Relaxed surfaces of Pd5Mn2I (P-4m2)

Miller indices refer to the conventional cell with roughly a = 4.0 Å, c = 18.9 Å. A slab's termination, or an adsorbate's site, needn't be the most stable one. Unless it was free, the lattice is the bulk crystal's, which may come from another functional.

A (001) slab (2 I, 4 Mn and 10 Pd atoms), relaxed in RPBE:
16
Lattice="3.9524 0 0 0 3.9524 0 0 0 30.113" pbc="T T F"
I 1.976 0 7.007
Pd 0 0 9.027
Mn 1.976 1.976 9.173
Pd 1.976 0 11.043
Pd 0 1.976 11.086
Mn 0 0 13.069
Pd 1.976 1.976 13.065
Pd 1.976 0 15.06
Pd 0 1.976 15.053
Mn 0 0 17.044
Pd 1.976 1.976 17.048
Pd 1.976 0 19.027
Pd 0 1.976 19.07
Mn 1.976 1.976 20.94
Pd 0 0 21.086
I 0 1.976 23.106

A (001) slab with H added as an adsorbate (1 H, 8 I, 16 Mn and 40 Pd atoms, net moment 0.2 μB), relaxed in RPBE with the first 36 atoms held:
65
Lattice="7.9047 0 0 0 7.9047 0 0 0 30.113" pbc="T T F"
I 1.976 0 5.757
I 5.929 0 5.757
I 1.976 3.952 5.757
I 5.929 3.952 5.757
Pd 0 0 7.777
Pd 3.952 0 7.777
Pd 0 3.952 7.777
Pd 3.952 3.952 7.777
Mn 1.976 1.976 7.923
Mn 5.929 1.976 7.923
Mn 1.976 5.929 7.923
Mn 5.929 5.929 7.923
Pd 1.976 0 9.793
Pd 5.929 0 9.793
Pd 0 1.976 9.836
Pd 3.952 1.976 9.836
Pd 1.976 3.952 9.793
Pd 5.929 3.952 9.793
Pd 0 5.929 9.836
Pd 3.952 5.929 9.836
Mn 0 0 11.819
Mn 3.952 0 11.819
Pd 1.976 1.976 11.815
Pd 5.929 1.976 11.815
Mn 0 3.952 11.819
Mn 3.952 3.952 11.819
Pd 1.976 5.929 11.815
Pd 5.929 5.929 11.815
Pd 1.976 0 13.81
Pd 5.929 0 13.81
Pd 0 1.976 13.803
Pd 3.952 1.976 13.803
Pd 1.976 3.952 13.81
Pd 5.929 3.952 13.81
Pd 0 5.929 13.803
Pd 3.952 5.929 13.803
Mn 3.96 0 15.792
Mn 7.897 0 15.792
Pd 1.976 1.968 15.793
Pd 5.929 1.97 15.8
Mn 0 3.952 15.791
Mn 3.952 3.952 15.791
Pd 1.976 5.937 15.793
Pd 5.929 5.934 15.8
Pd 1.976 0 17.763
Pd 5.929 0 17.808
Pd 3.963 1.991 17.813
Pd 7.895 1.991 17.813
Pd 1.976 3.952 17.769
Pd 5.929 3.952 17.778
Pd 3.963 5.914 17.813
Pd 7.895 5.914 17.813
H 1.976 0 19.636
Mn 5.929 1.949 19.708
Mn 1.976 2.067 19.712
Mn 1.976 5.837 19.712
Mn 5.929 5.956 19.708
Pd 0.058 0 19.841
Pd 3.894 0 19.841
Pd 3.98 3.952 19.838
Pd 7.877 3.952 19.838
I 3.964 1.992 21.875
I 7.893 1.992 21.875
I 3.964 5.913 21.875
I 7.893 5.913 21.875

A (001) slab (8 I, 16 Mn and 40 Pd atoms, net moment 0.2 μB), relaxed in RPBE with the first 36 atoms held:
64
Lattice="7.9047 0 0 0 7.9047 0 0 0 30.113" pbc="T T F"
I 1.976 0 5.757
I 5.929 0 5.757
I 1.976 3.952 5.757
I 5.929 3.952 5.757
Pd 0 0 7.777
Pd 3.952 0 7.777
Pd 0 3.952 7.777
Pd 3.952 3.952 7.777
Mn 1.976 1.976 7.923
Mn 5.929 1.976 7.923
Mn 1.976 5.929 7.923
Mn 5.929 5.929 7.923
Pd 1.976 0 9.793
Pd 5.929 0 9.793
Pd 0 1.976 9.836
Pd 3.952 1.976 9.836
Pd 1.976 3.952 9.793
Pd 5.929 3.952 9.793
Pd 0 5.929 9.836
Pd 3.952 5.929 9.836
Mn 0 0 11.819
Mn 3.952 0 11.819
Pd 1.976 1.976 11.815
Pd 5.929 1.976 11.815
Mn 0 3.952 11.819
Mn 3.952 3.952 11.819
Pd 1.976 5.929 11.815
Pd 5.929 5.929 11.815
Pd 1.976 0 13.81
Pd 5.929 0 13.81
Pd 0 1.976 13.803
Pd 3.952 1.976 13.803
Pd 1.976 3.952 13.81
Pd 5.929 3.952 13.81
Pd 0 5.929 13.803
Pd 3.952 5.929 13.803
Mn 0 0 15.791
Mn 3.952 0 15.791
Pd 1.976 1.975 15.797
Pd 5.929 1.978 15.796
Mn 0 3.952 15.792
Mn 3.952 3.952 15.792
Pd 1.976 5.93 15.797
Pd 5.929 5.927 15.796
Pd 1.976 0 17.778
Pd 5.929 0 17.767
Pd 0.001 1.974 17.815
Pd 3.951 1.974 17.815
Pd 1.976 3.952 17.773
Pd 5.929 3.952 17.773
Pd 0.001 5.93 17.815
Pd 3.951 5.93 17.815
Mn 1.976 1.973 19.688
Mn 5.929 1.98 19.684
Mn 1.976 5.932 19.688
Mn 5.929 5.925 19.684
Pd 3.965 0 19.828
Pd 7.892 0 19.828
Pd 0.002 3.952 19.826
Pd 3.95 3.952 19.826
I 3.953 1.976 21.849
I 7.904 1.976 21.849
I 3.953 5.929 21.849
I 7.904 5.929 21.849
